Relaxed structures from a DFT study of one Re atom on free-standing pristine monolayer 1H-NbS2

They can include metastable forms and reference structures, such as a clean host or a free molecule. Learned potentials proposed many of the starting structures, and made any amorphous part.

A slab (16 Nb, 1 Re and 32 S atoms, net moment 2 μB), relaxed in rev-vdW-DF2:
49
Lattice="13.3287 0 0 -6.6643 11.543 0 0 0 17" pbc="T T F"
S -0.01 3.951 6.724
S 1.845 0.927 6.798
S 5.068 0.917 6.798
S 8.268 0.921 6.817
S 3.345 3.935 6.806
S 6.672 3.92 6.778
S 9.986 3.921 6.832
S 11.519 0.965 6.888
S -1.7 6.722 6.901
S 1.694 6.726 6.897
S 5.034 6.811 6.899
S 8.295 6.807 6.906
S -3.338 9.621 6.875
S 0.002 9.568 6.875
S 3.341 9.642 6.889
S 6.658 9.709 6.939
Nb 0.062 1.864 7.983
Nb 3.513 2.015 8.338
Nb 6.656 2.023 8.359
Nb 9.802 2.006 8.379
Nb 1.637 4.746 8.409
Nb -1.642 4.753 8.425
Nb 5.06 4.823 8.399
Nb 8.261 4.82 8.412
Nb -0.006 7.653 8.448
Nb -1.667 10.568 8.417
Nb 1.658 10.561 8.426
Nb -3.358 7.724 8.465
Nb 3.354 7.719 8.46
Nb 6.662 7.777 8.493
Nb -4.95 10.545 8.504
Nb 4.961 10.543 8.535
S -0.008 3.48 9.905
S 3.363 3.89 9.947
S 2.15 0.995 10.037
S 5.093 0.969 9.951
S 8.2 0.962 9.966
S 6.658 3.871 10.001
S 9.962 3.89 9.968
S -1.675 6.659 9.995
S 1.672 6.654 9.986
S 5.006 6.744 10.002
S 8.317 6.75 10.007
S -0.006 9.588 9.988
S 11.118 0.96 10.119
S -3.294 9.616 10.052
S 3.289 9.6 10.058
Re -0.03 0.626 10.245
S 6.683 9.794 10.276

A slab (16 Nb, 1 Re and 32 S atoms, net moment 2 μB), relaxed in rev-vdW-DF2:
49
Lattice="13.3287 0 0 -6.6643 11.543 0 0 0 17" pbc="T T F"
S 6.55 9.609 6.725
S 11.577 0.963 6.835
S 9.92 3.831 6.776
S -0.013 3.948 6.817
S -1.61 6.722 6.793
S 8.24 6.704 6.799
S -3.222 9.51 6.778
S 4.898 0.954 6.938
S 8.231 0.984 6.907
S 1.573 1.099 6.904
S 6.596 3.806 6.896
S 3.295 3.854 6.89
S 4.999 6.742 6.896
S 1.693 6.784 6.875
S -0.019 9.653 6.871
S 3.308 9.683 6.902
Nb -4.924 10.56 7.989
Nb -3.343 7.524 8.327
Nb 9.934 2.007 8.413
Nb -0.185 2.08 8.382
Nb -1.775 4.796 8.356
Nb 8.33 4.777 8.395
Nb 1.661 4.855 8.427
Nb -0.009 7.734 8.413
Nb 3.346 7.751 8.448
Nb 6.689 7.781 8.406
Nb 5.039 10.615 8.429
Nb 6.574 1.915 8.492
Nb 3.33 2.002 8.539
Nb 4.971 4.806 8.458
Nb -1.629 10.585 8.497
Nb 1.61 10.616 8.466
S -1.648 6.68 9.944
S 8.291 6.713 9.942
S 6.955 9.838 9.908
S 8.289 0.994 10.007
S 11.59 1 9.971
S 6.641 3.865 10
S 9.954 3.871 9.999
S -0.087 3.992 9.967
S 1.669 6.783 9.987
S 5.051 6.797 9.983
S -3.151 9.219 10.016
S -0.001 9.616 10.049
S 3.372 9.693 9.997
S 1.378 1.476 10.129
S 3.311 3.927 10.058
Re -3.913 11.295 10.245
S 4.841 0.882 10.275

A slab (16 Nb, 1 Re and 32 S atoms, net moment 2 μB), relaxed in rev-vdW-DF2:
49
Lattice="13.3287 0 0 -6.6643 11.543 0 0 0 17" pbc="T T F"
S 1.643 1.326 6.802
S -3.033 9.446 6.791
S 6.338 9.457 6.803
S 5.002 0.981 6.963
S 8.311 0.984 6.973
S 11.618 0.987 6.964
S -0.046 3.904 7.004
S 3.342 3.899 7.005
S 6.657 3.852 6.974
S 9.967 3.853 6.973
S -1.659 6.696 6.999
S 1.643 6.747 7.016
S 4.959 6.699 7.005
S 8.315 6.72 6.963
S 0.035 9.631 6.999
S 3.26 9.63 7.004
Nb -5.007 10.586 7.299
Nb 3.368 1.949 8.529
Nb -0.076 1.966 8.528
Nb -3.345 7.651 8.529
Nb 6.66 7.651 8.529
Nb -1.634 10.614 8.529
Nb 4.924 10.625 8.528
Nb 6.686 1.956 8.557
Nb 9.937 1.958 8.557
Nb -1.744 4.791 8.572
Nb 1.656 4.807 8.57
Nb 5.035 4.788 8.572
Nb 8.313 4.775 8.557
Nb -0.031 7.713 8.569
Nb 3.329 7.705 8.57
Nb 1.643 10.657 8.572
Re -5.008 10.586 9.668
S 4.989 0.974 10.11
S 11.631 0.98 10.109
S -0.035 3.872 10.121
S 3.331 3.868 10.12
S -1.682 6.724 10.126
S 1.642 6.747 10.126
S 4.98 6.724 10.121
S 8.315 6.735 10.11
S 0 9.637 10.126
S 3.293 9.637 10.121
S 8.31 0.993 10.152
S 1.642 1.228 10.196
S 6.664 3.847 10.15
S 9.959 3.849 10.152
S -3.118 9.495 10.209
S 6.422 9.507 10.196

A slab (16 Nb, 1 Re and 32 S atoms, net moment 2 μB), relaxed in rev-vdW-DF2:
49
Lattice="13.3287 0 0 -6.6643 11.543 0 0 0 17" pbc="T T F"
S 1.664 1.019 6.326
S 11.657 1.021 6.325
S -3.287 9.583 6.305
S 0.003 9.646 6.331
S 3.28 9.589 6.306
S 6.66 9.58 6.338
S 4.995 0.998 6.378
S 8.325 1.004 6.371
S -0.001 3.868 6.368
S 3.354 3.873 6.401
S 6.661 3.91 6.419
S 9.968 3.871 6.393
S -1.673 6.728 6.412
S 1.668 6.735 6.418
S 5.076 6.808 6.555
S 8.248 6.809 6.555
Nb -4.974 10.614 7.789
Nb 4.966 10.615 7.792
Nb 3.342 1.933 7.944
Nb 9.987 1.927 7.941
Nb 0.003 1.961 7.911
Nb -0.013 7.742 7.943
Nb -1.65 10.57 7.9
Nb 1.657 10.595 7.898
Nb 6.664 1.956 7.952
Nb -1.677 4.777 7.955
Nb 1.668 4.786 7.958
Nb 5.001 4.804 8.009
Nb 8.332 4.801 8.004
Nb -3.315 7.767 7.985
Nb 3.328 7.773 7.985
Nb 6.665 7.909 8.209
S 4.996 0.963 9.486
S 8.328 0.967 9.491
S -0.001 3.821 9.518
S 3.313 3.829 9.539
S 10.011 3.826 9.539
S -1.645 6.725 9.51
S 1.639 6.733 9.506
S -3.357 9.678 9.475
S 0.002 9.662 9.501
S 3.346 9.682 9.476
S 1.606 0.951 9.575
S 11.72 0.955 9.576
S 6.664 3.849 9.562
S 4.904 6.718 9.58
S 8.417 6.712 9.578
Re 6.659 10.722 9.75
S 6.658 8.791 10.695

A slab (16 Nb, 1 Re and 32 S atoms, net moment 2 μB), relaxed in rev-vdW-DF2:
49
Lattice="13.3287 0 0 -6.6643 11.543 0 0 0 17" pbc="T T F"
S 1.701 1.142 6.24
S 11.628 1.146 6.234
S -3.21 9.484 6.293
S 3.204 9.486 6.29
S 0.002 9.59 6.338
S 5.018 1.068 6.385
S 8.298 1.073 6.378
S -0.001 3.885 6.426
S -1.698 6.703 6.44
S 1.695 6.701 6.44
S 3.389 3.917 6.51
S 9.932 3.919 6.509
S 6.66 3.934 6.559
S 5.104 6.801 6.703
S 8.219 6.805 6.7
S 6.663 9.6 7.148
Nb -4.649 10.825 7.661
Nb 4.646 10.832 7.651
Nb -0.001 1.942 7.932
Nb -1.609 10.64 7.869
Nb 1.612 10.652 7.866
Nb 3.354 1.932 7.984
Nb 6.659 1.923 8.026
Nb 9.969 1.928 7.977
Nb -1.648 4.785 8.03
Nb 1.647 4.79 8.033
Nb 0.001 7.651 7.95
Nb -3.276 7.685 8.053
Nb 3.28 7.691 8.054
Nb 5.003 4.811 8.163
Nb 8.316 4.815 8.16
Nb 6.664 7.631 8.531
Re 6.658 10.602 9.347
S -3.279 9.691 9.446
S 3.279 9.692 9.443
S 4.979 0.948 9.536
S 8.343 0.952 9.535
S 0.004 9.632 9.451
S 1.548 0.856 9.589
S 11.769 0.86 9.582
S -0.003 3.785 9.566
S 3.277 3.792 9.62
S 10.045 3.791 9.614
S -1.616 6.728 9.587
S 1.613 6.728 9.589
S 6.662 3.8 9.683
S 4.793 6.695 9.785
S 8.53 6.692 9.787
S 6.664 8.943 10.766

A slab (16 Nb, 1 Re and 32 S atoms, net moment 2 μB), relaxed in rev-vdW-DF2:
49
Lattice="13.3287 0 0 -6.6643 11.543 0 0 0 17" pbc="T T F"
S 11.661 1.381 6.377
S 3.148 9.394 6.521
S 8.163 0.99 6.647
S 9.933 4.027 6.719
S 0.06 3.899 6.796
S -1.649 6.782 6.845
S -0.025 9.605 6.811
S 1.694 0.846 6.88
S 4.891 0.991 6.89
S 6.545 3.883 6.857
S 1.723 6.678 6.883
S -3.321 9.573 6.903
S 3.338 3.794 6.964
S 5.063 6.785 7.01
S 8.264 6.809 6.977
S 6.612 9.67 7.485
Nb 4.498 11.009 7.537
Nb 9.801 2.017 8.138
Nb 0.007 1.956 8.302
Nb -1.647 4.79 8.331
Nb 1.688 10.663 8.254
Nb 6.634 1.931 8.374
Nb 8.273 4.784 8.387
Nb 0.058 7.693 8.4
Nb 3.362 7.718 8.444
Nb -1.602 10.604 8.421
Nb 3.231 1.838 8.513
Nb 1.664 4.781 8.47
Nb 4.999 4.794 8.532
Nb -3.286 7.656 8.463
Nb -4.769 10.565 8.611
Nb 6.688 7.598 8.769
Re 6.046 10.779 9.583
S 11.484 1.172 9.712
S 3.685 9.806 9.728
S 8.335 0.976 9.848
S -0.049 3.81 9.934
S 9.994 3.81 9.851
S 0.15 9.634 9.915
S 5.001 0.962 9.998
S 6.659 3.798 10.001
S -1.585 6.687 9.957
S 1.724 6.739 9.994
S 3.292 3.78 10.052
S 8.492 6.546 10.081
S -3.102 9.575 10.072
S 1.244 0.813 10.197
S 4.903 6.713 10.156
S 7.221 9.12 10.623

A slab (16 Nb, 1 Re and 32 S atoms, net moment 2 μB), relaxed in rev-vdW-DF2:
49
Lattice="13.3287 0 0 -6.6643 11.543 0 0 0 17" pbc="T T F"
S 11.671 1.325 6.805
S 6.997 9.445 6.787
S 3.038 9.458 6.805
S 1.701 0.981 6.964
S 5.009 0.984 6.975
S 8.318 0.987 6.965
S 0.041 3.899 7.006
S 3.356 3.852 6.974
S 6.665 3.854 6.974
S 9.982 3.904 7.004
S -1.659 6.747 7.017
S 1.657 6.699 7.006
S 5.015 6.721 6.964
S 8.368 6.696 7
S -3.266 9.633 6.999
S -0.041 9.631 7.004
Nb 5.024 10.584 7.3
Nb 0.068 1.949 8.53
Nb 9.951 1.967 8.529
Nb 3.359 7.65 8.53
Nb 6.684 7.654 8.529
Nb -4.937 10.612 8.529
Nb 1.622 10.625 8.529
Nb 3.382 1.958 8.558
Nb 6.638 1.959 8.558
Nb -1.646 4.807 8.57
Nb 1.735 4.787 8.573
Nb 5.01 4.776 8.558
Nb 8.285 4.791 8.573
Nb -3.333 7.714 8.569
Nb 0.028 7.707 8.57
Nb -1.657 10.656 8.572
Re 5.023 10.583 9.669
S 1.688 0.973 10.111
S 8.331 0.98 10.11
S 0.029 3.867 10.121
S 9.993 3.872 10.122
S -1.659 6.748 10.126
S 1.679 6.724 10.121
S 5.015 6.736 10.111
S 8.345 6.723 10.126
S -3.301 9.638 10.126
S -0.007 9.637 10.122
S 5.009 0.993 10.151
S 11.669 1.225 10.195
S 3.364 3.848 10.153
S 6.657 3.85 10.152
S 3.121 9.508 10.197
S 6.912 9.494 10.213

A slab (16 Nb, 1 Re and 32 S atoms, net moment 2 μB), relaxed in rev-vdW-DF2:
49
Lattice="13.3287 0 0 -6.6643 11.543 0 0 0 17" pbc="T T F"
S 3.416 8.783 6.109
S 1.527 6.657 7.195
S 5.247 6.652 7.2
S 11.56 0.847 7.302
S 0.008 3.79 7.337
S 3.398 3.817 7.306
S 1.743 0.988 7.394
S 6.745 3.833 7.431
S 10.011 3.764 7.427
S -1.634 6.727 7.379
S 8.41 6.742 7.391
S 6.743 9.723 7.385
S 5.087 0.984 7.456
S -3.226 9.663 7.47
Nb 3.148 10.567 7.468
S 8.338 0.947 7.644
S 0.292 9.728 7.614
Nb 3.389 7.615 8.44
Nb 1.731 4.781 8.821
Nb -0.012 1.865 8.903
Nb -1.646 4.759 8.924
Nb 5.017 4.84 8.88
Nb 0.019 7.695 8.912
Nb 6.715 7.79 8.877
Nb 3.392 1.957 8.952
Nb 8.419 4.83 8.989
Nb -3.279 7.705 8.979
Nb -4.968 10.635 9.003
Re 5.339 10.759 9.023
Nb 10.114 1.934 9.094
Nb 6.656 2.016 9.092
Nb -1.599 10.669 9.059
Nb 1.36 10.894 9.643
S 3.41 9.646 9.79
S 1.82 6.8 10.281
S 4.944 6.854 10.293
S 0.085 3.85 10.429
S 1.712 1.043 10.508
S 3.351 3.922 10.465
S 6.65 3.999 10.545
S -1.599 6.697 10.496
S 8.322 6.796 10.503
S -3.297 9.648 10.547
S 4.989 1.029 10.619
S 11.796 0.964 10.628
S 10.074 3.896 10.577
S 6.739 9.616 10.567
S -0.12 9.452 10.759
S 8.38 1.279 10.891

A slab (16 Nb, 1 Re and 32 S atoms, net moment 2 μB), relaxed in rev-vdW-DF2:
49
Lattice="13.3287 0 0 -6.6643 11.543 0 0 0 17" pbc="T T F"
S 6.095 9.125 6.381
S 12.085 0.809 6.802
S 8.413 6.709 6.846
S 10.032 3.772 6.945
S 4.836 6.544 6.92
S 3.09 9.567 6.935
S 8.329 0.963 7.007
S 6.675 3.806 7.011
S -1.721 6.742 7.006
S 1.57 6.684 7.044
S 4.992 0.978 7.147
S 0.044 3.818 7.075
S 3.337 3.803 7.129
S -0.156 9.643 7.067
S 1.838 1.175 7.28
S -3.689 9.799 7.27
Re -6.046 10.78 7.417
Nb 6.63 7.607 8.233
Nb 4.762 10.557 8.383
Nb 10.097 1.84 8.494
Nb -1.687 4.781 8.532
Nb 8.345 4.8 8.478
Nb 3.293 7.651 8.538
Nb 6.684 1.927 8.623
Nb 5.035 4.772 8.613
Nb -3.369 7.705 8.559
Nb -0.06 7.716 8.592
Nb 1.579 10.605 8.58
Nb -0.007 1.957 8.697
Nb 1.678 4.79 8.663
Nb -1.688 10.666 8.742
Nb 3.519 2.02 8.853
S 6.712 9.676 9.515
Nb -4.497 11.008 9.46
S 9.988 3.786 10.05
S 5.064 6.804 10.023
S 8.256 6.786 9.998
S 11.639 0.84 10.116
S 8.432 0.988 10.111
S 6.779 3.886 10.135
S -1.715 6.684 10.114
S 1.63 6.78 10.147
S 3.313 9.572 10.09
S -0.057 3.908 10.191
S 0.017 9.609 10.2
S 3.398 4.017 10.291
S 5.155 0.989 10.35
S -3.154 9.388 10.475
S 1.663 1.381 10.619

A slab (16 Nb, 1 Re and 32 S atoms, net moment 2 μB), relaxed in rev-vdW-DF2:
49
Lattice="13.3287 0 0 -6.6643 11.543 0 0 0 17" pbc="T T F"
S -2.653 10.112 6.107
S 4.944 1.216 7.201
S 0.131 9.54 7.195
S 8.32 1.034 7.305
S 6.812 9.589 7.298
S 3.374 9.659 7.338
S 1.533 0.983 7.38
S 11.597 1.016 7.39
S 3.277 3.913 7.392
S 6.634 3.927 7.434
S 1.653 6.769 7.378
S 5.061 6.791 7.427
S -0.09 3.915 7.463
S 9.935 3.913 7.459
Nb -4.065 8.989 7.464
S 8.337 6.753 7.644
S -1.907 6.941 7.613
Nb -1.626 10.671 8.445
Nb 1.653 10.654 8.822
Nb 3.225 1.918 8.876
Nb 6.624 1.925 8.88
Nb 9.931 1.957 8.948
Nb -0.004 7.712 8.917
Nb 3.363 7.742 8.924
Nb 5.056 10.601 8.901
Nb -0.067 1.928 8.999
Nb 1.627 4.859 8.979
Nb 4.933 4.876 8.988
Re -5.322 10.795 9.015
Nb -1.765 4.841 9.051
Nb 8.257 4.763 9.09
Nb 6.591 7.798 9.093
Nb -3.45 7.277 9.646
S -3.402 9.676 9.786
S 4.919 0.856 10.296
S -0.138 9.721 10.286
S 3.287 9.698 10.427
S 8.256 0.941 10.465
S 11.568 0.965 10.507
S 3.275 3.812 10.499
S 6.54 3.766 10.541
S -0.042 3.862 10.543
S 1.665 6.814 10.5
S 1.626 1.03 10.564
S 9.95 3.811 10.607
S 4.916 6.782 10.575
S 6.595 9.739 10.625
S -1.463 6.719 10.764
S 8.029 6.626 10.893

A slab (16 Nb, 1 Re and 32 S atoms, net moment 2 μB), relaxed in rev-vdW-DF2:
49
Lattice="13.3287 0 0 -6.6643 11.543 0 0 0 17" pbc="T T F"
S -0.002 4.075 6.812
S -3.139 9.507 6.806
S 3.134 9.507 6.811
S 1.611 0.93 6.95
S 11.72 0.928 6.949
S 4.992 0.979 6.921
S 8.333 0.983 6.931
S 3.343 3.835 6.928
S 6.664 3.848 6.93
S 9.978 3.835 6.931
S -1.65 6.747 6.912
S 1.645 6.745 6.91
S 5.014 6.73 6.928
S 8.312 6.73 6.922
S -0.003 9.599 6.911
S 6.665 9.683 6.95
Re 0.001 -0.001 8.5
Nb 3.299 1.906 8.5
Nb 6.646 1.937 8.5
Nb 10.031 1.904 8.5
Nb -0.004 2.484 8.499
Nb 5.012 4.802 8.5
Nb 8.309 4.818 8.5
Nb -1.768 4.869 8.5
Nb 1.764 4.867 8.499
Nb -3.339 7.581 8.5
Nb 3.331 7.582 8.5
Nb 0.001 7.695 8.5
Nb 6.662 7.733 8.5
Nb -4.509 10.299 8.5
Nb 4.511 10.303 8.5
Nb -1.57 10.644 8.5
Nb 1.564 10.639 8.5
S 1.61 0.93 10.049
S 6.665 9.683 10.049
S 11.72 0.929 10.051
S 4.992 0.979 10.078
S 8.333 0.984 10.068
S 3.343 3.835 10.071
S 6.664 3.847 10.07
S 9.978 3.835 10.069
S -1.65 6.747 10.088
S 1.645 6.745 10.09
S 5.014 6.73 10.072
S 8.312 6.73 10.078
S -0.003 9.598 10.088
S -0.002 4.075 10.187
S -3.139 9.507 10.194
S 3.134 9.507 10.188

A slab (16 Nb, 1 Re and 32 S atoms, net moment 2 μB), relaxed in rev-vdW-DF2:
49
Lattice="13.3287 0 0 -6.6643 11.543 0 0 0 17" pbc="T T F"
S 3.252 9.589 6.725
S 8.279 0.943 6.834
S 6.622 3.812 6.776
S 10.017 3.929 6.817
S 4.942 6.685 6.799
S 8.421 6.704 6.794
S 6.807 9.491 6.782
S 1.599 0.934 6.938
S 4.933 0.965 6.906
S 11.603 1.082 6.902
S -0.003 3.834 6.89
S 3.297 3.786 6.896
S 1.701 6.723 6.896
S -1.605 6.764 6.874
S -3.318 9.633 6.871
S 0.009 9.664 6.901
Nb 5.105 10.545 7.988
Nb 6.688 7.504 8.329
Nb 6.636 1.987 8.412
Nb 9.845 2.06 8.383
Nb -1.637 4.835 8.427
Nb 5.032 4.758 8.394
Nb 8.255 4.776 8.357
Nb -3.307 7.714 8.413
Nb 0.048 7.731 8.447
Nb 3.39 7.761 8.406
Nb 1.741 10.596 8.427
Nb 3.276 1.895 8.491
Nb 0.031 1.983 8.539
Nb 1.672 4.787 8.457
Nb -4.928 10.565 8.498
Nb -1.688 10.597 8.465
S 4.993 6.694 9.942
S 8.383 6.66 9.944
S 3.657 9.818 9.907
S 4.991 0.975 10.006
S 8.292 0.98 9.97
S 3.343 3.845 10
S 6.656 3.851 9.999
S 9.944 3.973 9.967
S -1.629 6.764 9.987
S 1.753 6.778 9.983
S 6.882 9.198 10.02
S -3.298 9.597 10.049
S 0.073 9.673 9.996
S 11.408 1.454 10.13
S 0.013 3.907 10.058
Re 6.119 11.274 10.245
S 1.542 0.863 10.276

A slab (16 Nb, 1 Re and 32 S atoms, net moment 2 μB), relaxed in rev-vdW-DF2:
49
Lattice="13.3287 0 0 -6.6643 11.543 0 0 0 17" pbc="T T F"
S 6.666 8.946 6.236
S 4.801 6.698 7.215
S 8.537 6.698 7.21
S 6.669 3.804 7.315
S 1.556 0.861 7.413
S 11.777 0.862 7.416
S 0.007 3.788 7.433
S 3.284 3.794 7.378
S 10.053 3.795 7.384
S -1.608 6.73 7.413
S 1.62 6.732 7.408
S 4.987 0.952 7.46
S 8.349 0.956 7.464
S 0.01 9.636 7.548
S -3.272 9.696 7.552
S 3.285 9.695 7.556
Re 6.667 10.605 7.654
Nb 6.671 7.638 8.469
Nb 5.009 4.814 8.836
Nb 8.323 4.82 8.836
Nb -3.268 7.691 8.943
Nb 3.288 7.695 8.946
Nb 3.365 1.936 9.016
Nb 6.662 1.927 8.972
Nb 9.981 1.928 9.018
Nb -1.638 4.786 8.969
Nb 1.657 4.794 8.966
Nb 0.015 7.655 9.048
Nb 0.003 1.946 9.069
Nb -1.605 10.648 9.13
Nb 1.619 10.655 9.132
Nb -4.64 10.831 9.34
Nb 4.653 10.832 9.345
S 6.672 9.606 9.854
S 5.112 6.805 10.297
S 8.227 6.809 10.297
S 6.669 3.938 10.438
S 3.397 3.921 10.49
S 9.939 3.922 10.487
S 5.027 1.073 10.616
S 8.307 1.077 10.617
S 0.009 3.889 10.574
S -1.691 6.707 10.556
S 1.703 6.704 10.56
S -3.2 9.488 10.706
S 3.211 9.489 10.708
S 0.008 9.594 10.66
S 1.707 1.147 10.76
S 11.633 1.147 10.764

A slab (16 Nb, 1 Re and 32 S atoms, net moment 2 μB), relaxed in rev-vdW-DF2:
49
Lattice="13.3287 0 0 -6.6643 11.543 0 0 0 17" pbc="T T F"
S 4.922 1.282 6.108
S 0.096 9.456 6.236
S 1.509 0.967 6.375
S 8.32 1.026 6.394
S 3.23 3.898 6.426
S 6.566 9.624 6.437
S 11.594 1.047 6.493
S 9.958 3.928 6.536
S 6.653 4 6.461
S 1.578 6.699 6.5
S 4.982 6.805 6.502
S 3.28 9.653 6.458
S -0.11 3.853 6.573
S -1.843 6.808 6.714
S 8.362 6.859 6.705
S -3.435 9.655 7.214
Nb -1.381 10.898 7.355
Nb 3.188 1.94 7.908
Nb 6.649 2.015 7.911
Nb 1.57 10.656 7.949
Nb 4.889 4.838 8.013
Nb 3.251 7.709 8.022
Nb 4.943 10.641 8.001
Re -5.364 10.759 7.985
Nb -0.007 1.869 8.099
Nb 9.917 1.969 8.052
Nb 1.623 4.764 8.077
Nb 8.289 4.848 8.12
Nb -0.035 7.695 8.083
Nb 6.597 7.796 8.125
Nb -1.754 4.79 8.179
Nb -3.411 7.619 8.556
S 4.965 0.951 9.357
S -0.317 9.728 9.387
S 8.225 0.988 9.541
S 3.21 9.668 9.537
Nb -3.173 10.573 9.536
S 11.564 0.996 9.609
S 3.294 3.769 9.574
S 6.561 3.839 9.567
S 1.61 6.731 9.623
S 4.895 6.753 9.609
S 6.56 9.729 9.621
S 1.747 0.854 9.702
S -0.033 3.796 9.663
S 9.911 3.826 9.695
S -1.55 6.665 9.805
S 8.063 6.658 9.801
S -3.438 8.787 10.892

A slab (16 Nb and 32 S atoms), relaxed in rev-vdW-DF2:
48
Lattice="13.3287 0 0 -6.6643 11.543 0 0 0 17" pbc="T T F"
S 1.651 0.969 6.938
S 8.336 0.956 6.925
S 11.663 0.962 6.929
S -0.002 3.849 6.918
S 10.005 3.846 6.925
S 3.318 3.858 6.937
S 6.653 3.854 6.946
S -1.66 6.729 6.924
S 1.666 6.734 6.926
S 4.982 6.741 6.936
S -3.344 9.625 6.947
S 0.007 9.616 6.924
S 3.33 9.621 6.918
S 6.65 9.629 6.939
S 4.989 0.967 6.954
S 8.322 6.739 6.954
Nb -0.024 1.948 8.501
Nb 3.317 1.935 8.501
Nb 6.708 1.908 8.5
Nb 9.999 1.923 8.5
Nb -1.652 4.805 8.5
Nb 1.635 4.822 8.5
Nb 4.988 4.815 8.5
Nb 8.366 4.78 8.499
Nb -3.288 7.678 8.501
Nb 0.005 7.692 8.5
Nb 3.306 7.716 8.5
Nb 6.647 7.702 8.501
Nb -5.008 10.587 8.501
Nb -1.629 10.552 8.5
Nb 1.677 10.572 8.5
Nb 4.965 10.59 8.501
S 4.989 0.967 10.046
S 8.322 6.738 10.046
S 1.65 0.969 10.064
S 8.336 0.956 10.074
S 11.662 0.963 10.072
S -0.002 3.85 10.082
S 10.004 3.846 10.074
S 3.317 3.858 10.064
S 6.653 3.854 10.053
S -1.66 6.729 10.076
S 1.665 6.734 10.074
S 4.982 6.741 10.064
S -3.343 9.626 10.054
S 0.007 9.616 10.075
S 3.329 9.62 10.082
S 6.65 9.629 10.063
